Relaxed structures from a DFT study of chd adsorbed on Al-terminated γ-TiAl(110)

They can include metastable forms and reference structures, such as a clean host or a free molecule. Learned potentials proposed many of the starting structures, and made any amorphous part.

A slab (Al48C6H8Ti36), relaxed in rev-vdW-DF2 with the first 48 atoms held:
98
Lattice="12.1905 0 0 -4.0635 11.2331 0 0 0 25" pbc="T T F"
Al 0 1.404 6
Al 4.064 1.404 6
Al 8.127 1.404 6
Al 0 4.212 6
Al 4.064 4.212 6
Al 8.127 4.212 6
Al 0 7.021 6
Al 4.064 7.021 6
Al 8.127 7.021 6
Al 0 9.829 6
Al 4.064 9.829 6
Al 8.127 9.829 6
Ti 2.032 0 7.404
Ti 6.095 0 7.404
Ti 10.159 0 7.404
Ti 2.032 2.808 7.404
Ti 6.095 2.808 7.404
Ti 10.159 2.808 7.404
Ti -2.032 5.617 7.404
Ti 2.032 5.617 7.404
Ti 6.095 5.617 7.404
Ti -2.032 8.425 7.404
Ti 2.032 8.425 7.404
Ti 6.095 8.425 7.404
Al 0 1.404 8.808
Al 4.064 1.404 8.808
Al 8.127 1.404 8.808
Al 0 4.212 8.808
Al 4.064 4.212 8.808
Al 8.127 4.212 8.808
Al 0 7.021 8.808
Al 4.064 7.021 8.808
Al 8.127 7.021 8.808
Al 0 9.829 8.808
Al 4.064 9.829 8.808
Al 8.127 9.829 8.808
Ti 2.032 0 10.212
Ti 6.095 0 10.212
Ti 10.159 0 10.212
Ti 2.032 2.808 10.212
Ti 6.095 2.808 10.212
Ti 10.159 2.808 10.212
Ti -2.032 5.617 10.212
Ti 2.032 5.617 10.212
Ti 6.095 5.617 10.212
Ti -2.032 8.425 10.212
Ti 2.032 8.425 10.212
Ti 6.095 8.425 10.212
Al 0.005 1.405 11.633
Al 4.065 1.407 11.636
Al 8.122 1.402 11.643
Al 0.002 4.213 11.634
Al 4.063 4.215 11.635
Al 8.124 4.207 11.639
Al -0.001 7.022 11.636
Al 4.063 7.026 11.639
Al 8.127 7.019 11.635
Al -0.001 9.827 11.636
Al 4.06 9.833 11.639
Al 8.132 9.83 11.634
Ti 10.174 0.003 13.042
Ti 2.037 2.808 13.046
Ti 10.168 2.806 13.046
Ti 2.03 5.624 13.044
Ti 10.155 5.616 13.045
Ti -2.033 8.428 13.046
Ti 6.103 8.428 13.046
Ti 2.043 0.003 13.055
Ti 6.064 0.002 13.075
Ti 6.078 2.799 13.069
Ti 6.099 5.613 13.05
Ti 2.021 8.437 13.06
Al 0.01 1.407 14.364
Al 8.133 1.401 14.362
Al 0.004 4.214 14.365
Al 4.052 4.221 14.355
Al 8.128 4.204 14.366
Al -0.009 7.021 14.36
Al 4.064 7.03 14.365
Al 8.129 7.02 14.366
Al -0.011 9.825 14.429
Al 4.075 9.833 14.353
Al 8.137 9.832 14.366
Al 4.062 1.407 14.473
H 2.427 10.591 16.391
H 2.326 1.166 16.745
C 3.314 0.739 16.924
H -1.528 9.919 16.969
C -0.622 10.526 17.024
C 4.398 1.551 17.106
H 6.546 1.581 17.101
H 4.261 2.636 17.127
C 0.593 9.944 17.225
H 0.666 8.858 17.325
C 1.858 10.739 17.334
C 5.721 1.016 17.571
H 2.498 10.309 18.121
H 5.787 1.245 18.653

A slab (Al48C6H8Ti36), relaxed in rev-vdW-DF2 with the first 48 atoms held:
98
Lattice="12.1905 0 0 -4.0635 11.2331 0 0 0 25" pbc="T T F"
Al 0 1.404 6
Al 4.064 1.404 6
Al 8.127 1.404 6
Al 0 4.212 6
Al 4.064 4.212 6
Al 8.127 4.212 6
Al 0 7.021 6
Al 4.064 7.021 6
Al 8.127 7.021 6
Al 0 9.829 6
Al 4.064 9.829 6
Al 8.127 9.829 6
Ti 2.032 0 7.404
Ti 6.095 0 7.404
Ti 10.159 0 7.404
Ti 2.032 2.808 7.404
Ti 6.095 2.808 7.404
Ti 10.159 2.808 7.404
Ti -2.032 5.617 7.404
Ti 2.032 5.617 7.404
Ti 6.095 5.617 7.404
Ti -2.032 8.425 7.404
Ti 2.032 8.425 7.404
Ti 6.095 8.425 7.404
Al 0 1.404 8.808
Al 4.064 1.404 8.808
Al 8.127 1.404 8.808
Al 0 4.212 8.808
Al 4.064 4.212 8.808
Al 8.127 4.212 8.808
Al 0 7.021 8.808
Al 4.064 7.021 8.808
Al 8.127 7.021 8.808
Al 0 9.829 8.808
Al 4.064 9.829 8.808
Al 8.127 9.829 8.808
Ti 2.032 0 10.212
Ti 6.095 0 10.212
Ti 10.159 0 10.212
Ti 2.032 2.808 10.212
Ti 6.095 2.808 10.212
Ti 10.159 2.808 10.212
Ti -2.032 5.617 10.212
Ti 2.032 5.617 10.212
Ti 6.095 5.617 10.212
Ti -2.032 8.425 10.212
Ti 2.032 8.425 10.212
Ti 6.095 8.425 10.212
Al 0.002 1.405 11.635
Al 4.063 1.406 11.637
Al 8.124 1.399 11.638
Al 0 4.213 11.634
Al 4.062 4.217 11.639
Al 8.127 4.21 11.635
Al 0.001 7.018 11.636
Al 4.059 7.023 11.643
Al 8.131 7.02 11.633
Al -0.001 9.831 11.635
Al 4.06 9.825 11.639
Al 8.132 9.829 11.634
Ti 2.034 0 13.045
Ti 2.034 2.815 13.046
Ti 6.096 2.805 13.05
Ti 10.153 2.806 13.044
Ti -2.03 5.619 13.046
Ti 6.103 5.618 13.047
Ti 6.111 8.424 13.043
Ti 6.102 11.229 13.046
Ti 2.017 5.628 13.067
Ti -2.021 8.423 13.053
Ti 2 8.424 13.075
Ti 2.019 11.223 13.06
Al 0.002 1.405 14.364
Al 4.057 1.408 14.363
Al 8.126 1.394 14.366
Al -0.011 4.207 14.354
Al 4.066 4.219 14.366
Al 8.13 4.211 14.366
Al 4.07 7.024 14.363
Al 8.136 7.02 14.364
Al -0.012 9.834 14.426
Al 4.075 9.825 14.353
Al 8.139 9.829 14.366
Al -0.004 7.018 14.465
H 2.409 9.009 16.384
H -1.754 7.289 16.754
C -0.761 7.699 16.946
H -1.509 9.764 17
C 0.305 6.869 17.138
C -0.612 9.143 17.052
H 0.152 5.787 17.151
H 2.453 6.799 17.154
C 1.863 8.887 17.344
C 0.611 9.705 17.254
H 0.703 10.789 17.353
C 1.635 7.386 17.607
H 2.531 9.313 18.11
H 1.687 7.175 18.693

A slab (Al48C6H8Ti36), relaxed in rev-vdW-DF2 with the first 48 atoms held:
98
Lattice="12.1905 0 0 -4.0635 11.2331 0 0 0 25" pbc="T T F"
Al 0 1.404 6
Al 4.064 1.404 6
Al 8.127 1.404 6
Al 0 4.212 6
Al 4.064 4.212 6
Al 8.127 4.212 6
Al 0 7.021 6
Al 4.064 7.021 6
Al 8.127 7.021 6
Al 0 9.829 6
Al 4.064 9.829 6
Al 8.127 9.829 6
Ti 2.032 0 7.404
Ti 6.095 0 7.404
Ti 10.159 0 7.404
Ti 2.032 2.808 7.404
Ti 6.095 2.808 7.404
Ti 10.159 2.808 7.404
Ti -2.032 5.617 7.404
Ti 2.032 5.617 7.404
Ti 6.095 5.617 7.404
Ti -2.032 8.425 7.404
Ti 2.032 8.425 7.404
Ti 6.095 8.425 7.404
Al 0 1.404 8.808
Al 4.064 1.404 8.808
Al 8.127 1.404 8.808
Al 0 4.212 8.808
Al 4.064 4.212 8.808
Al 8.127 4.212 8.808
Al 0 7.021 8.808
Al 4.064 7.021 8.808
Al 8.127 7.021 8.808
Al 0 9.829 8.808
Al 4.064 9.829 8.808
Al 8.127 9.829 8.808
Ti 2.032 0 10.212
Ti 6.095 0 10.212
Ti 10.159 0 10.212
Ti 2.032 2.808 10.212
Ti 6.095 2.808 10.212
Ti 10.159 2.808 10.212
Ti -2.032 5.617 10.212
Ti 2.032 5.617 10.212
Ti 6.095 5.617 10.212
Ti -2.032 8.425 10.212
Ti 2.032 8.425 10.212
Ti 6.095 8.425 10.212
Al 0.003 1.401 11.639
Al 4.065 1.406 11.635
Al 8.122 1.403 11.634
Al 0 4.208 11.639
Al 4.065 4.212 11.635
Al 8.127 4.215 11.635
Al 0.001 7.019 11.635
Al 4.062 7.02 11.635
Al 8.13 7.026 11.639
Al -0.001 9.826 11.636
Al 4.058 9.828 11.633
Al 8.132 9.831 11.643
Ti 6.097 2.805 13.044
Ti 10.15 2.806 13.046
Ti 2.033 5.61 13.044
Ti 6.1 5.619 13.044
Ti 10.155 5.621 13.05
Ti 2.027 8.426 13.047
Ti 6.087 8.428 13.046
Ti 6.08 11.232 13.041
Ti 2.064 -0.001 13.076
Ti 2.043 2.797 13.06
Ti -2.015 8.436 13.069
Ti 2.021 11.231 13.055
Al -0.013 1.401 14.353
Al 4.076 1.41 14.43
Al 8.117 1.401 14.366
Al -0.001 4.204 14.365
Al 4.074 4.213 14.359
Al 8.125 4.214 14.366
Al 0.011 7.013 14.355
Al 4.06 7.02 14.365
Al 8.126 7.03 14.366
Al 4.053 9.826 14.364
Al 8.121 9.834 14.362
Al 0 9.828 14.473
H 1.635 0.696 16.392
H 1.719 10.047 16.751
C 0.737 10.49 16.922
C 4.695 0.705 17.017
H 5.611 1.298 16.959
H -0.242 8.609 17.125
H -2.508 9.704 17.084
C -0.361 9.696 17.101
C 3.489 1.308 17.212
C 2.211 0.534 17.328
H 3.434 2.395 17.309
C -1.677 10.253 17.56
H 1.588 0.974 18.124
H -1.753 10.021 18.641

A slab (Al48C6H8Ti36), relaxed in rev-vdW-DF2 with the first 48 atoms held:
98
Lattice="12.1905 0 0 -4.0635 11.2331 0 0 0 25" pbc="T T F"
Al 0 1.404 6
Al 4.064 1.404 6
Al 8.127 1.404 6
Al 0 4.212 6
Al 4.064 4.212 6
Al 8.127 4.212 6
Al 0 7.021 6
Al 4.064 7.021 6
Al 8.127 7.021 6
Al 0 9.829 6
Al 4.064 9.829 6
Al 8.127 9.829 6
Ti 2.032 0 7.404
Ti 6.095 0 7.404
Ti 10.159 0 7.404
Ti 2.032 2.808 7.404
Ti 6.095 2.808 7.404
Ti 10.159 2.808 7.404
Ti -2.032 5.617 7.404
Ti 2.032 5.617 7.404
Ti 6.095 5.617 7.404
Ti -2.032 8.425 7.404
Ti 2.032 8.425 7.404
Ti 6.095 8.425 7.404
Al 0 1.404 8.808
Al 4.064 1.404 8.808
Al 8.127 1.404 8.808
Al 0 4.212 8.808
Al 4.064 4.212 8.808
Al 8.127 4.212 8.808
Al 0 7.021 8.808
Al 4.064 7.021 8.808
Al 8.127 7.021 8.808
Al 0 9.829 8.808
Al 4.064 9.829 8.808
Al 8.127 9.829 8.808
Ti 2.032 0 10.212
Ti 6.095 0 10.212
Ti 10.159 0 10.212
Ti 2.032 2.808 10.212
Ti 6.095 2.808 10.212
Ti 10.159 2.808 10.212
Ti -2.032 5.617 10.212
Ti 2.032 5.617 10.212
Ti 6.095 5.617 10.212
Ti -2.032 8.425 10.212
Ti 2.032 8.425 10.212
Ti 6.095 8.425 10.212
Al 0.001 1.4 11.639
Al 4.065 1.403 11.635
Al 8.127 1.407 11.635
Al 0.001 4.211 11.635
Al 4.062 4.212 11.634
Al 8.13 4.218 11.639
Al -0.001 7.018 11.636
Al 4.058 7.02 11.633
Al 8.132 7.022 11.643
Al 0.001 9.831 11.636
Al 4.059 9.829 11.634
Al 8.13 9.825 11.639
Ti 2.034 2.801 13.043
Ti 6.1 2.81 13.045
Ti 2.029 5.618 13.044
Ti 6.085 5.619 13.046
Ti 6.079 8.423 13.041
Ti 2.033 11.23 13.046
Ti 6.088 11.231 13.046
Ti 10.155 2.814 13.05
Ti -2.013 5.628 13.07
Ti -1.999 8.423 13.076
Ti 2.021 8.424 13.056
Ti -2.021 11.221 13.06
Al -0.001 1.396 14.365
Al 4.073 1.404 14.36
Al 8.125 1.406 14.366
Al 0.013 4.204 14.354
Al 4.06 4.211 14.365
Al 8.125 4.222 14.366
Al 4.053 7.018 14.364
Al 8.12 7.024 14.361
Al 0.01 9.834 14.433
Al 4.054 9.826 14.366
Al 8.114 9.825 14.353
Al 0.004 7.018 14.476
H -2.438 9.066 16.386
H 1.753 7.278 16.739
C 0.761 7.698 16.911
C 0.622 9.142 17.01
H 1.523 9.757 16.958
H -0.173 5.794 17.11
H -2.467 6.836 17.063
C -0.319 6.877 17.084
C -0.599 9.715 17.207
C -1.858 8.912 17.321
H -0.679 10.8 17.308
C -1.649 7.401 17.544
H -2.491 9.334 18.12
H -1.722 7.161 18.623
